Relaxed structures from a DFT study of one Y atom on free-standing monolayer 1H-NbS2 with two S vacancies, one in each face and as close as they can be

They can include metastable forms and reference structures, such as a clean host or a free molecule. Learned potentials proposed many of the starting structures, and made any amorphous part.

A slab (Nb16S30Y), relaxed in rev-vdW-DF2:
47
Lattice="13.3287 0 0 -6.6643 11.543 0 0 0 17" pbc="T T F"
S 3.309 0.033 6.498
S 6.673 0.015 6.514
S 10.024 0.022 6.507
S 1.688 2.848 6.495
S -1.645 2.876 6.471
S 5.009 2.905 6.528
S 0.026 5.786 6.548
S 3.364 5.78 6.533
S -5.007 8.684 6.483
S -1.642 8.667 6.533
S 1.708 8.683 6.539
S 5.049 8.688 6.519
S 8.352 2.919 6.556
S 6.691 5.789 6.576
S 9.994 5.765 6.559
Nb 11.734 0.949 7.933
Nb 1.63 0.938 7.993
Nb 6.701 9.703 7.966
Nb 5.041 0.99 8.08
Nb 8.306 0.987 8.076
Nb 0.026 3.807 8.061
Nb 6.655 3.833 8.123
Nb 10.049 3.829 8.109
Nb 3.357 3.872 8.091
Nb -1.666 6.736 8.103
Nb 5.002 6.741 8.103
Nb 1.715 6.757 8.099
Nb 8.361 6.775 8.113
Nb -3.345 9.643 8.06
Nb 0.03 9.646 8.089
Nb 3.377 9.632 8.097
S 3.239 0.03 9.599
S 10.043 0.064 9.649
S -1.544 2.725 9.642
S 1.644 2.781 9.612
S 0.029 5.749 9.637
S -1.665 8.691 9.643
S -5.059 8.826 9.643
S 6.667 0.02 9.662
S 4.98 2.88 9.671
S 8.365 2.896 9.66
S -3.317 5.767 9.675
S 3.353 5.765 9.674
S 6.693 5.8 9.66
S 1.706 8.689 9.665
S 5.085 8.705 9.691
Y 5.723 11.07 10.529

A slab (Nb16S30Y), relaxed in rev-vdW-DF2:
47
Lattice="13.3287 0 0 -6.6643 11.543 0 0 0 17" pbc="T T F"
S 8.356 3.137 6.395
S -0.259 11.372 6.355
S -3.423 11.503 6.532
S 1.566 2.9 6.62
S 5.003 2.914 6.599
S -0.024 5.782 6.744
S 3.317 5.771 6.686
S 6.662 5.806 6.7
S -3.363 5.917 6.676
S -1.769 8.648 6.669
S 11.603 2.887 6.837
S 1.747 8.663 6.767
S 8.143 8.794 6.833
S 3.335 11.442 6.786
S 5.054 8.726 6.893
Nb 8.035 1.078 7.492
Nb 1.787 0.994 8.06
Nb 4.9 0.959 8.094
Nb 3.328 3.794 8.176
Nb 6.75 3.815 8.166
Nb -0.063 9.58 8.157
Nb -0.029 3.885 8.314
Nb 9.982 4.093 8.265
Nb 1.671 6.706 8.291
Nb 4.983 6.656 8.289
Nb -1.675 6.811 8.291
Nb 8.304 6.78 8.293
Nb -3.417 9.628 8.284
Nb 10.798 1.338 8.536
Nb 3.405 9.524 8.481
Nb 6.598 9.627 8.592
S 6.761 0.062 9.472
S 8.689 2.386 9.513
S 5.068 2.829 9.688
S 3.256 0.037 9.778
S 1.733 2.87 9.806
S 6.704 5.645 9.805
S 3.322 5.659 9.817
S -1.67 8.735 9.83
S -0.008 5.815 9.851
S -3.375 5.872 9.879
S 1.618 8.692 9.862
S 4.863 11.034 9.908
S 5.009 8.311 10.037
S 8.306 8.687 9.967
S -1.669 3.143 10.092
Y -0.002 1.204 10.645

A slab (Nb16S30Y), relaxed in rev-vdW-DF2:
47
Lattice="13.3287 0 0 -6.6643 11.543 0 0 0 17" pbc="T T F"
S -0.186 11.358 6.335
S 8.322 3.187 6.35
S -3.335 11.456 6.46
S 1.522 2.913 6.619
S 4.962 2.97 6.608
S 3.284 5.712 6.733
S 6.624 5.822 6.699
S -3.404 5.969 6.663
S -1.733 8.64 6.674
S -0.026 5.783 6.753
S 1.77 8.648 6.801
S 4.972 8.664 6.835
S 8.186 8.766 6.797
S 11.585 2.804 6.896
S 3.355 11.498 6.89
Nb 8.057 1.152 7.472
Nb 1.879 0.981 7.936
Nb 4.973 0.985 8.032
Nb 3.28 3.743 8.248
Nb 6.735 3.852 8.168
Nb 9.948 4.146 8.215
Nb -0.028 9.609 8.16
Nb -0.089 3.884 8.336
Nb 4.957 6.631 8.311
Nb 1.679 6.681 8.327
Nb -1.678 6.783 8.286
Nb 8.24 6.798 8.308
Nb -3.372 9.613 8.265
Nb 6.539 9.558 8.432
Nb 3.432 9.562 8.495
Nb 10.746 1.368 8.746
S 6.801 0.091 9.455
S 8.629 2.473 9.518
S 3.465 0.063 9.733
S 5.057 2.824 9.696
S 1.485 2.578 9.819
S 6.673 5.646 9.838
S -1.655 8.73 9.813
S 3.296 5.619 9.863
S -0.034 5.824 9.873
S 9.906 5.889 9.867
S 1.642 8.712 9.874
S 5.138 11.147 9.923
S -1.738 3.227 10.003
S 5.014 8.339 10.002
S -5.029 8.775 10.009
Y -5.581 11.352 10.665

A slab (Nb16S30Y), relaxed in rev-vdW-DF2:
47
Lattice="13.3287 0 0 -6.6643 11.543 0 0 0 17" pbc="T T F"
S 8.318 3.151 6.111
S -4.908 8.685 6.232
S 0.039 11.391 6.242
S -3.163 11.507 6.169
S 1.569 2.829 6.337
S 4.897 2.908 6.259
S -3.265 5.816 6.309
S 6.6 5.937 6.304
S 3.3 5.771 6.447
S -1.468 8.608 6.389
S 11.68 2.753 6.545
S 0.087 5.76 6.464
S 4.951 8.869 6.597
S 1.879 8.778 6.707
Nb 8.15 1.246 7.495
S 10.449 0.238 7.729
Nb 1.895 0.83 7.672
Nb 5.068 1 7.816
Nb 6.558 3.927 7.758
Nb -3.188 9.594 7.825
Nb 3.283 3.799 7.921
Nb 9.996 3.955 7.864
Nb 8.37 6.754 7.852
Nb 6.908 9.538 7.851
Nb -0.109 3.82 7.958
Nb -1.638 6.702 7.967
Nb 4.961 6.771 7.969
Nb 1.714 6.719 8.094
Nb 0.064 9.655 8.063
Nb 3.43 9.484 8.587
S 8.165 3.088 9.316
S 6.977 0.156 9.438
S 1.413 2.505 9.449
S 4.983 2.863 9.403
S 6.683 5.798 9.405
S -4.849 8.707 9.441
S -3.264 11.53 9.369
S 9.964 5.782 9.484
S -1.634 8.654 9.517
Y 12.569 0.549 9.635
S -0.021 5.68 9.575
S 3.368 5.665 9.552
S 5.423 8.646 9.666
Nb 9.522 1.184 9.779
S 1.577 8.568 9.805
S 11.355 2.873 9.854
S 3.796 10.866 10.889

A slab (Nb16S30Y), relaxed in rev-vdW-DF2:
47
Lattice="13.3287 0 0 -6.6643 11.543 0 0 0 17" pbc="T T F"
S 1.719 2.818 6.175
S -3.171 11.459 6.214
S 4.959 2.913 6.274
S 8.414 3.161 6.269
S 0.141 5.935 6.321
S -0.004 11.372 6.274
S 3.377 5.838 6.408
S 6.687 5.943 6.364
S -4.928 8.679 6.394
S -3.202 5.72 6.508
S -1.504 8.621 6.457
S 1.934 8.843 6.731
S 5.044 8.926 6.694
S 11.73 2.648 7.06
Nb 7.989 1.257 7.564
Nb 1.939 0.875 7.699
Nb 0.203 4.001 7.679
S 10.186 0.207 7.793
Nb 6.574 3.949 7.821
Nb 5.014 1.016 7.872
Nb 3.31 3.839 7.874
Nb -3.19 9.599 7.941
Nb -1.589 6.731 8.036
Nb 5.007 6.75 7.995
Nb 8.411 6.733 7.981
Nb 1.756 6.76 8.05
Nb 0.07 9.612 8.102
Nb 6.928 9.567 8.055
Nb 9.908 3.909 8.208
Nb 3.488 9.475 8.644
Y 12.317 1.028 9.284
S 3.347 0.026 9.444
S 1.412 2.642 9.373
S 4.926 2.9 9.431
S 6.822 0.126 9.511
S 8.02 3.034 9.472
S 0.058 5.633 9.507
S 3.382 5.681 9.535
S 6.693 5.781 9.491
S -3.289 5.845 9.64
S -4.83 8.667 9.586
S -1.615 8.663 9.609
S 5.418 8.51 9.731
S 1.62 8.535 9.822
Nb 9.254 0.985 9.951
S 10.83 2.783 10.456
S 3.978 10.849 10.824

A slab (Nb16S30Y), relaxed in rev-vdW-DF2:
47
Lattice="13.3287 0 0 -6.6643 11.543 0 0 0 17" pbc="T T F"
S 8.318 3.283 6.132
S -1.583 3.199 6.187
S -0.251 11.307 6.382
S 4.942 2.884 6.543
S -3.316 5.983 6.525
S 0.096 5.829 6.642
S 6.653 5.997 6.585
S 1.553 2.605 6.68
S 3.366 5.822 6.693
S -1.641 8.642 6.712
S -4.987 8.812 6.799
S -3.378 11.517 6.75
S 1.814 8.705 6.868
S 5.129 9.061 6.945
Y 12.285 0.86 7.065
S 3.183 11.504 7.107
Nb 7.867 1.319 7.306
Nb 10.074 3.98 7.841
Nb 6.595 3.993 8.008
Nb -0.001 3.883 8.116
Nb 5.029 1.001 8.178
Nb 3.351 3.835 8.196
Nb -1.63 6.685 8.216
Nb 8.376 6.759 8.227
Nb 1.718 6.682 8.301
Nb 5.044 6.795 8.26
Nb 0.001 9.591 8.269
Nb -3.221 9.612 8.361
Nb 1.915 0.924 8.474
Nb 6.921 9.572 8.545
Nb 3.375 9.577 8.696
S 11.695 2.383 9.289
S 8.365 2.912 9.323
Nb 9.773 0.943 9.384
S 7.067 0.151 9.472
S 5.076 2.945 9.69
S 10.039 5.593 9.674
S 6.712 5.731 9.737
S 1.655 2.903 9.815
S 0.004 5.666 9.788
S 3.418 5.713 9.795
S -1.56 8.593 9.856
S 3.567 0.018 9.951
S 1.587 8.53 9.956
S 5.217 8.549 10.012
S -4.826 8.551 9.985
S 3.515 10.831 10.868

A slab (Nb16S30Y), relaxed in rev-vdW-DF2:
47
Lattice="13.3287 0 0 -6.6643 11.543 0 0 0 17" pbc="T T F"
S 13.256 0.006 6.409
S 4.904 8.633 6.54
S 3.318 0.011 6.618
S 1.624 2.946 6.567
S 11.535 2.919 6.571
S 8.282 8.616 6.602
S 1.536 8.668 6.614
S 6.623 0.014 6.686
S 4.921 2.913 6.676
S 8.263 2.897 6.729
S -0.079 5.799 6.67
S 3.27 5.758 6.679
S 6.576 5.769 6.738
S 9.905 5.753 6.709
S -1.738 8.67 6.677
Nb 1.547 0.977 8.002
Nb 11.828 1.086 8.025
Nb 6.608 9.66 7.987
Nb 4.941 1.024 8.226
Nb -0.057 3.818 8.153
Nb 3.241 3.845 8.242
Nb -1.748 6.748 8.242
Nb 1.622 6.751 8.215
Nb 4.881 6.786 8.244
Nb 3.233 9.4 8.151
Nb -3.429 9.644 8.197
Nb 6.554 3.818 8.293
Nb 9.935 3.824 8.276
Nb 8.256 6.758 8.255
Nb -0.086 9.636 8.253
Nb 8.034 1.078 8.351
S 10.017 0.025 9.16
S 1.509 2.75 9.741
S 5.016 8.819 9.737
S 3.217 0.066 9.764
S 11.69 2.776 9.766
S 4.877 2.899 9.836
S -0.065 5.736 9.753
S 3.247 5.765 9.804
S 6.56 5.803 9.802
S 9.921 5.759 9.813
S -1.779 8.69 9.797
S 1.604 8.669 9.81
S 8.187 8.721 9.796
S 6.523 0.009 9.881
S 8.254 2.945 9.893
Y -5.81 11.101 10.591

A slab (Nb16S30Y), relaxed in rev-vdW-DF2:
47
Lattice="13.3287 0 0 -6.6643 11.543 0 0 0 17" pbc="T T F"
S -3.501 10.846 6.088
S 4.807 8.254 6.883
S 8.249 8.33 6.873
S -1.501 8.68 7.165
S 1.612 8.739 7.231
S -1.714 3.215 7.316
S 3.185 5.547 7.298
S 6.652 5.504 7.256
S 9.949 5.691 7.317
S -0.035 5.822 7.272
Nb 3.156 1.049 7.515
S 4.9 2.739 7.535
S 1.379 2.633 7.579
S 5.53 11.276 7.596
S 8.489 2.595 7.733
S 6.771 0.155 7.808
Nb 10.543 1.319 8.286
Nb 6.531 9.252 8.265
Nb -3.448 9.62 8.284
Nb 3.43 9.58 8.533
Nb 4.939 6.609 8.698
Nb 8.243 6.67 8.755
Nb -1.725 6.818 8.8
Nb 1.631 6.771 8.81
Nb -0.102 4.127 9.008
Nb -0.014 9.615 8.981
Nb 3.162 3.884 9.078
Nb 6.672 3.861 9.061
Nb 9.983 4.069 9.095
Nb 5.131 1.135 9.43
Y 0.526 0.998 9.629
S 3.006 0.022 9.797
Nb 8.084 1.205 9.784
S 8.181 8.889 9.989
S 5.054 8.666 10.106
S 11.687 2.534 10.236
S -1.959 8.833 10.209
S 3.387 11.457 10.193
S 1.833 8.73 10.31
S 3.293 5.914 10.427
S 6.583 5.902 10.404
S -3.395 6.046 10.472
S -0.093 6.023 10.478
S 4.918 3.1 10.719
S 1.496 3.161 10.739
S 8.252 3.243 10.912
S -0.127 11.242 10.908

A slab (Nb16S30Y), relaxed in rev-vdW-DF2:
47
Lattice="13.3287 0 0 -6.6643 11.543 0 0 0 17" pbc="T T F"
Y -0.004 1.375 6.189
S 4.98 8.268 6.726
S 8.344 8.268 6.724
S -1.714 3.181 6.877
S 1.709 3.182 6.875
S -4.89 11.083 6.883
S 4.877 11.084 6.878
S 6.662 5.483 7.037
S -3.316 5.77 7.025
S 3.312 5.773 7.026
S -0.002 5.901 6.987
S -1.614 8.809 7.063
S 1.609 8.811 7.064
S 4.723 2.459 7.443
S 8.601 2.458 7.443
S 6.661 0.138 7.728
Nb 6.661 9.521 7.984
Nb 2.643 1.274 8.291
Nb 10.684 1.272 8.295
Nb -3.48 9.597 8.372
Nb 3.476 9.597 8.374
Nb -0.003 3.999 8.546
Nb 5.047 6.656 8.524
Nb 8.279 6.655 8.521
Nb -1.656 6.801 8.579
Nb 1.654 6.803 8.58
Nb 3.305 4.057 8.725
Nb 10.022 4.057 8.725
Nb 6.665 3.805 8.815
Nb -0.003 9.582 8.896
Nb 5.135 1.096 9.5
Nb 8.191 1.093 9.498
S 5.182 8.759 9.847
S 8.144 8.757 9.844
S 1.614 2.761 9.988
S 11.714 2.758 9.99
S -1.885 8.691 10.147
S 1.879 8.692 10.147
S -0.002 5.822 10.15
S -3.33 5.942 10.215
S 3.327 5.942 10.216
S 6.665 5.853 10.184
S -3.492 11.414 10.171
S 3.489 11.413 10.176
S 5.012 3.19 10.553
S 8.316 3.186 10.552
S -0.003 11.198 10.811

A slab (Nb16S30Y), relaxed in rev-vdW-DF2:
47
Lattice="13.3287 0 0 -6.6643 11.543 0 0 0 17" pbc="T T F"
Y 0.028 1.345 6.353
S 8.332 8.255 6.867
S 4.952 8.36 6.9
S 1.667 3.196 7.019
S -4.827 11.068 6.954
S -0.05 5.833 7.127
S 3.315 5.788 7.149
S -1.639 8.723 7.109
S 1.658 8.747 7.117
S 11.51 2.945 7.2
S 6.597 5.582 7.169
S 9.975 5.673 7.189
S 4.952 11.156 7.238
S 8.241 2.822 7.378
S 6.641 0.115 7.499
S 4.667 2.482 7.458
Nb 6.687 9.523 8.155
Nb 2.614 1.27 8.411
Nb -3.445 9.589 8.461
Nb 3.419 9.649 8.552
Nb -0.035 3.973 8.728
Nb -1.704 6.746 8.697
Nb 5.003 6.694 8.678
Nb 8.273 6.665 8.672
Nb 1.648 6.794 8.68
Nb 3.294 4.043 8.83
Nb 0.049 9.635 8.796
Nb 6.539 3.825 8.868
Nb 9.945 3.86 8.886
Nb 8.342 1.048 9.033
Nb 11.237 1.208 9.055
Nb 5.218 1.09 9.444
S 5.164 8.793 10.011
S 8.199 8.777 9.995
S 1.639 2.782 10.146
S -1.779 8.721 10.184
S 1.807 8.686 10.226
S 6.637 5.836 10.311
S -3.373 5.874 10.318
S -0.009 5.855 10.273
S 3.299 5.941 10.329
S -3.389 11.438 10.252
S -1.577 3.019 10.47
S 8.267 2.994 10.49
S 3.393 11.378 10.495
S 4.948 3.106 10.633
S 0.171 11.345 10.647

A slab (Nb16S30Y), relaxed in rev-vdW-DF2:
47
Lattice="13.3287 0 0 -6.6643 11.543 0 0 0 17" pbc="T T F"
Y -0.018 1.168 6.336
S 4.991 8.378 7.092
S 8.312 8.374 7.08
S -4.759 11.221 7.213
S 4.706 11.235 7.216
S 6.663 5.626 7.337
S 3.307 5.671 7.343
S 10.015 5.683 7.332
S -1.648 8.686 7.266
S 1.649 8.671 7.273
S 6.684 0.086 7.397
S -0.005 5.785 7.426
S 4.926 2.814 7.472
S 8.411 2.816 7.46
S -1.628 2.908 7.53
S 1.618 2.892 7.535
Nb 6.648 9.708 8.349
Nb -3.447 9.567 8.675
Nb 3.421 9.583 8.692
Nb 4.984 6.664 8.847
Nb 8.335 6.677 8.844
Nb -1.761 6.761 8.903
Nb 1.743 6.756 8.908
Nb 0.003 9.677 8.874
Nb 6.679 3.804 8.982
Nb 9.98 3.903 9.047
Nb 5.137 1.005 9.082
Nb 8.243 1.002 9.074
Nb 3.344 3.885 9.056
Nb -0.001 3.985 9.113
Nb 1.35 1.075 9.211
Nb 11.933 1.082 9.213
S 5.159 8.797 10.168
S 8.157 8.811 10.169
S -3.417 11.529 10.262
S 3.434 11.505 10.329
S 6.665 5.796 10.445
S 1.752 8.749 10.369
S -1.758 8.767 10.359
S -3.375 5.879 10.527
S 3.37 5.869 10.528
S -0.006 5.979 10.517
S 5.013 2.906 10.614
S 8.338 2.898 10.615
S 0.026 11.529 10.63
S -1.677 3.003 10.659
S 1.666 2.992 10.664

A slab (Nb16S30Y), relaxed in rev-vdW-DF2:
47
Lattice="13.3287 0 0 -6.6643 11.543 0 0 0 17" pbc="T T F"
Y -0.386 0.935 6.377
S 8.347 8.325 7.072
S -1.6 8.676 7.15
S 5.052 8.651 7.121
S 3.338 5.689 7.241
S 1.722 8.669 7.215
S -4.954 11.106 7.152
S 6.757 0.062 7.267
S 10.366 0.074 7.3
S 4.957 2.795 7.321
S 8.418 2.878 7.301
S -3.288 5.699 7.258
S 6.67 5.677 7.253
S 0.019 5.772 7.319
S 1.523 2.786 7.352
S -1.651 2.955 7.407
Nb -3.381 9.508 8.555
Nb 6.767 9.563 8.564
Nb 6.722 3.791 8.844
Nb 8.38 6.638 8.806
Nb 5.004 6.694 8.76
Nb -1.699 6.772 8.818
Nb 1.738 6.754 8.816
Nb 3.397 9.613 8.762
Nb 0.057 9.663 8.779
Nb 8.449 0.976 8.856
Nb 3.331 3.824 8.876
Nb 9.987 3.895 8.939
Nb 5.23 1.001 8.955
Nb 0.003 3.957 8.984
Nb 1.227 1.058 9.069
Nb 11.71 1.164 9.178
S 3.272 0.044 9.953
S -5.016 8.715 10.206
S 5.147 8.727 10.23
S 1.723 8.694 10.342
S -1.712 8.775 10.266
S -3.31 5.844 10.45
S 3.391 5.788 10.383
S 6.659 5.759 10.35
S 0.025 5.923 10.423
S 6.812 0.013 10.452
S 1.679 2.946 10.515
S 5.025 2.911 10.459
S 8.358 2.865 10.453
S 3.438 11.458 10.464
S -1.662 3.043 10.623

A slab (Nb16S30Y), relaxed in rev-vdW-DF2:
47
Lattice="13.3287 0 0 -6.6643 11.543 0 0 0 17" pbc="T T F"
S 8.264 3.277 6.518
S -1.614 3.323 6.565
S -0.254 11.315 6.827
S -3.355 6.04 6.934
S 4.865 2.858 6.995
S 6.613 5.934 7.013
S 1.485 2.576 7.132
S 3.296 5.736 7.133
S 0.064 5.882 7.065
S -1.699 8.691 7.141
S 1.779 8.683 7.235
S -3.41 11.512 7.197
S -5.075 8.837 7.27
S 5.096 8.774 7.29
S 3.22 11.488 7.357
Y 12.235 1.029 7.529
Nb 7.902 1.324 7.744
Nb 10.008 3.998 8.217
Nb 6.586 3.912 8.422
Nb -0.028 3.947 8.534
Nb 5.019 0.984 8.617
Nb 8.323 6.734 8.625
Nb -1.663 6.761 8.637
Nb 3.282 3.762 8.654
Nb 1.674 6.688 8.735
Nb 4.996 6.685 8.694
Nb 0.007 9.59 8.682
Nb -3.308 9.612 8.808
Nb 3.436 9.509 8.949
Nb 1.952 0.941 8.966
Nb 6.704 9.501 9.032
Nb 9.806 0.918 9.643
S 11.536 2.694 9.721
S 8.372 2.885 9.752
S 7.166 0.121 9.922
S 5.193 11.173 9.958
S 5.048 2.913 10.123
S 9.993 5.626 10.063
S 6.704 5.659 10.146
S -0.043 5.72 10.218
S 3.329 5.651 10.237
S 1.546 2.893 10.29
S -1.589 8.62 10.283
S 1.677 8.627 10.331
S -4.927 8.542 10.41
S -3.095 11.536 10.43
S 5.02 8.337 10.481

A slab (Nb16S30Y), relaxed in rev-vdW-DF2:
47
Lattice="13.3287 0 0 -6.6643 11.543 0 0 0 17" pbc="T T F"
Y 12.768 0.599 6.677
S -0.198 11.472 6.743
S 8.268 2.987 6.761
S 4.911 2.886 6.924
S 6.592 5.771 6.934
S 9.923 5.848 6.913
S 1.658 8.646 6.891
S -1.813 8.65 6.937
S 10.123 0.052 6.965
S -0.065 5.701 6.997
S 3.291 5.738 6.976
S 5.037 8.807 6.963
S 8.236 8.754 7.021
S 1.437 2.662 7.074
S -3.583 11.515 7.07
S 11.567 2.831 7.176
Nb 8.15 0.981 8.12
Nb 6.656 3.82 8.45
Nb -0.095 9.602 8.408
Nb 4.921 0.963 8.452
Nb 3.268 3.789 8.535
Nb 9.855 3.985 8.482
Nb 1.619 6.729 8.515
Nb 4.98 6.736 8.516
Nb 8.231 6.731 8.508
Nb -1.721 6.76 8.517
Nb 3.239 9.6 8.471
Nb -3.379 9.601 8.616
Nb -0.059 3.897 8.674
Nb 6.677 9.382 8.758
Nb 1.852 0.989 8.931
Nb 10.8 1.316 9.097
S 12.925 0.155 9.318
S 6.72 0.01 9.875
S 8.517 2.544 9.978
S 5.02 2.865 10.023
S 3.306 5.754 10.044
S 1.614 8.732 10.02
S 6.612 5.702 10.055
S 9.894 5.806 10.069
S -0.035 5.856 10.12
S -1.652 8.662 10.089
S 4.806 8.672 10.139
S 8.329 8.575 10.245
S 1.634 2.965 10.279
S -1.744 3.192 10.323
S -3.183 11.503 10.274

A slab (Nb16S30Y), relaxed in rev-vdW-DF2:
47
Lattice="13.3287 0 0 -6.6643 11.543 0 0 0 17" pbc="T T F"
Y 0.3 0.971 6.427
S 6.443 0.003 7.09
S 11.696 2.709 7.137
S 8.226 2.94 7.065
S 9.903 5.757 7.147
S 4.859 2.904 7.174
S -0.059 5.728 7.224
S 3.256 5.769 7.241
S 6.548 5.799 7.203
S 1.585 8.649 7.188
S -1.809 8.678 7.194
S 8.161 8.78 7.235
S 2.991 0.052 7.283
S 1.656 2.913 7.303
S 4.966 8.734 7.271
S 3.339 11.537 7.808
Nb 8.016 1.056 8.58
Nb 6.542 3.814 8.701
Nb 9.951 3.795 8.659
Nb -1.765 6.713 8.729
Nb 8.251 6.76 8.716
Nb -0.109 9.63 8.724
Nb 4.869 1.025 8.76
Nb -0.087 3.827 8.816
Nb 3.301 3.882 8.844
Nb 1.611 6.745 8.803
Nb 4.885 6.763 8.792
Nb 3.218 9.396 8.85
Nb -3.452 9.616 8.817
Nb 6.585 9.616 8.937
Nb 11.83 0.993 8.996
Nb 1.606 1.032 9.116
S 8.288 2.856 10.214
S 9.896 5.706 10.248
S 6.605 0.017 10.266
S 6.604 5.749 10.267
S -0.106 5.783 10.317
S -1.74 8.635 10.308
S 4.965 2.884 10.358
S 11.538 2.897 10.37
S 3.259 5.793 10.381
S 4.92 8.645 10.445
S 8.264 8.608 10.393
S 1.511 8.675 10.383
S -3.325 11.519 10.437
S 1.605 3.011 10.481
S 6.623 11.499 10.573

A slab (Nb16S30Y), relaxed in rev-vdW-DF2:
47
Lattice="13.3287 0 0 -6.6643 11.543 0 0 0 17" pbc="T T F"
S 6.357 5.524 6.516
S 4.598 8.494 6.562
S -3.011 5.669 6.823
S 3.115 5.624 6.931
S 4.883 2.761 7.017
S 8.417 2.79 6.988
S 6.719 0.001 7.128
S 10.343 0.004 7.129
S -0.008 5.731 7.138
S 1.54 8.671 7.063
S -1.598 2.834 7.191
S -1.744 8.745 7.222
S 3.174 0.034 7.274
S 1.542 2.733 7.265
S -4.896 8.591 7.353
Y 6.326 10.094 7.524
Nb 8.228 6.186 7.742
Nb 4.864 6.686 8.216
Nb 6.647 3.758 8.42
Nb 3.269 9.549 8.534
Nb 3.335 3.851 8.62
Nb 9.966 3.856 8.608
Nb 1.647 6.739 8.629
Nb 5.028 0.97 8.69
Nb 8.435 0.98 8.656
Nb -1.645 6.756 8.673
Nb 0.024 9.661 8.726
Nb -0.011 3.881 8.805
Nb -3.28 9.774 8.931
Nb 1.735 1.068 9.028
Nb 11.533 1.227 8.963
Nb 7.632 8.039 9.641
S 5.23 8.655 9.727
S 6.644 5.815 9.751
S 9.641 6.145 9.918
S -5.596 10.456 9.951
S 8.278 2.924 10.124
S 5.072 2.972 10.137
S 3.459 5.848 10.06
S 6.77 0.063 10.233
S 1.728 8.659 10.209
S -0.003 5.866 10.274
S -1.648 8.685 10.321
S 3.386 11.437 10.288
S 1.729 3.013 10.406
S -1.786 3.103 10.425
S 3.593 0.178 10.484

A slab (Nb16S30Y), relaxed in rev-vdW-DF2:
47
Lattice="13.3287 0 0 -6.6643 11.543 0 0 0 17" pbc="T T F"
S -3.178 5.643 6.74
Y 6.399 10.759 6.677
S 6.61 5.669 6.761
S 5.042 2.825 6.938
S 8.377 2.813 6.924
S 0.076 5.652 6.926
S 3.304 5.672 6.911
S -1.645 8.654 6.879
S -3.464 11.509 6.948
S 1.628 2.758 7.012
S 1.755 8.637 6.992
S 8.219 8.753 6.968
S 0.051 11.528 6.968
S -1.518 2.678 7.078
S 3.631 11.464 7.082
S 5.084 8.6 7.178
Nb 8.397 6.575 8.126
Nb -1.609 6.661 8.403
Nb 5.002 0.943 8.516
Nb 8.4 0.94 8.536
Nb 3.384 3.762 8.503
Nb 10.029 3.798 8.451
Nb 6.695 3.862 8.454
Nb 4.951 6.541 8.485
Nb 1.669 6.673 8.511
Nb -3.259 9.553 8.455
Nb 0.022 9.588 8.508
Nb 0.039 3.83 8.609
Nb 1.891 1.097 8.746
Nb 3.306 9.546 8.672
Nb 11.533 1.114 8.951
Nb 6.774 8.701 9.1
S 6.737 11.133 9.303
S 9.957 5.82 9.88
S 8.342 2.917 10.025
S 6.865 6.111 9.985
S -1.705 8.576 10.014
S 0.024 11.528 10.046
S 5.085 2.877 10.05
S 3.348 5.668 10.067
S -0.015 5.787 10.086
S 1.601 8.582 10.115
S -3.253 11.357 10.137
S 1.733 2.923 10.238
S -1.704 3.045 10.274
S 4.76 8.44 10.323
S 3.271 11.473 10.283

A slab (Nb16S30Y), relaxed in rev-vdW-DF2:
47
Lattice="13.3287 0 0 -6.6643 11.543 0 0 0 17" pbc="T T F"
Y 5.673 11.325 6.421
S 6.667 5.649 7.047
S 10.105 5.576 7.072
S 3.39 5.702 7.132
S 5.134 8.782 7.136
S 1.641 2.675 7.228
S 5.026 2.771 7.195
S 8.379 2.759 7.169
S 0.054 5.639 7.185
S -1.622 8.594 7.184
S 1.731 8.636 7.216
S 0.038 11.486 7.233
S 11.786 2.574 7.27
S -3.386 11.478 7.263
S 3.314 11.527 7.3
S 8.319 8.669 7.808
Nb 8.412 6.414 8.554
Nb 5.063 6.72 8.646
Nb 10.015 3.704 8.748
Nb 3.346 3.778 8.705
Nb 6.74 3.772 8.692
Nb -1.621 6.633 8.714
Nb 1.733 6.665 8.716
Nb 5.023 0.846 8.786
Nb 8.313 0.928 8.839
Nb 0.061 3.746 8.808
Nb -3.085 9.632 8.845
Nb 0.015 9.575 8.793
Nb 3.392 9.559 8.811
Nb 1.696 0.889 8.926
Nb 6.552 9.755 9.001
Nb 11.637 0.88 9.106
S 3.44 5.722 10.238
S 6.715 5.756 10.201
S 5.041 2.846 10.258
S 8.346 2.865 10.344
S 0.058 5.722 10.295
S 10.006 5.716 10.25
S 1.703 8.564 10.308
S 1.741 2.848 10.379
S -1.652 2.91 10.428
S -1.602 8.518 10.373
S 5.046 8.543 10.364
S -3.288 11.481 10.44
S 0.016 11.475 10.376
S 3.256 11.433 10.47
S -6.61 11.531 10.579
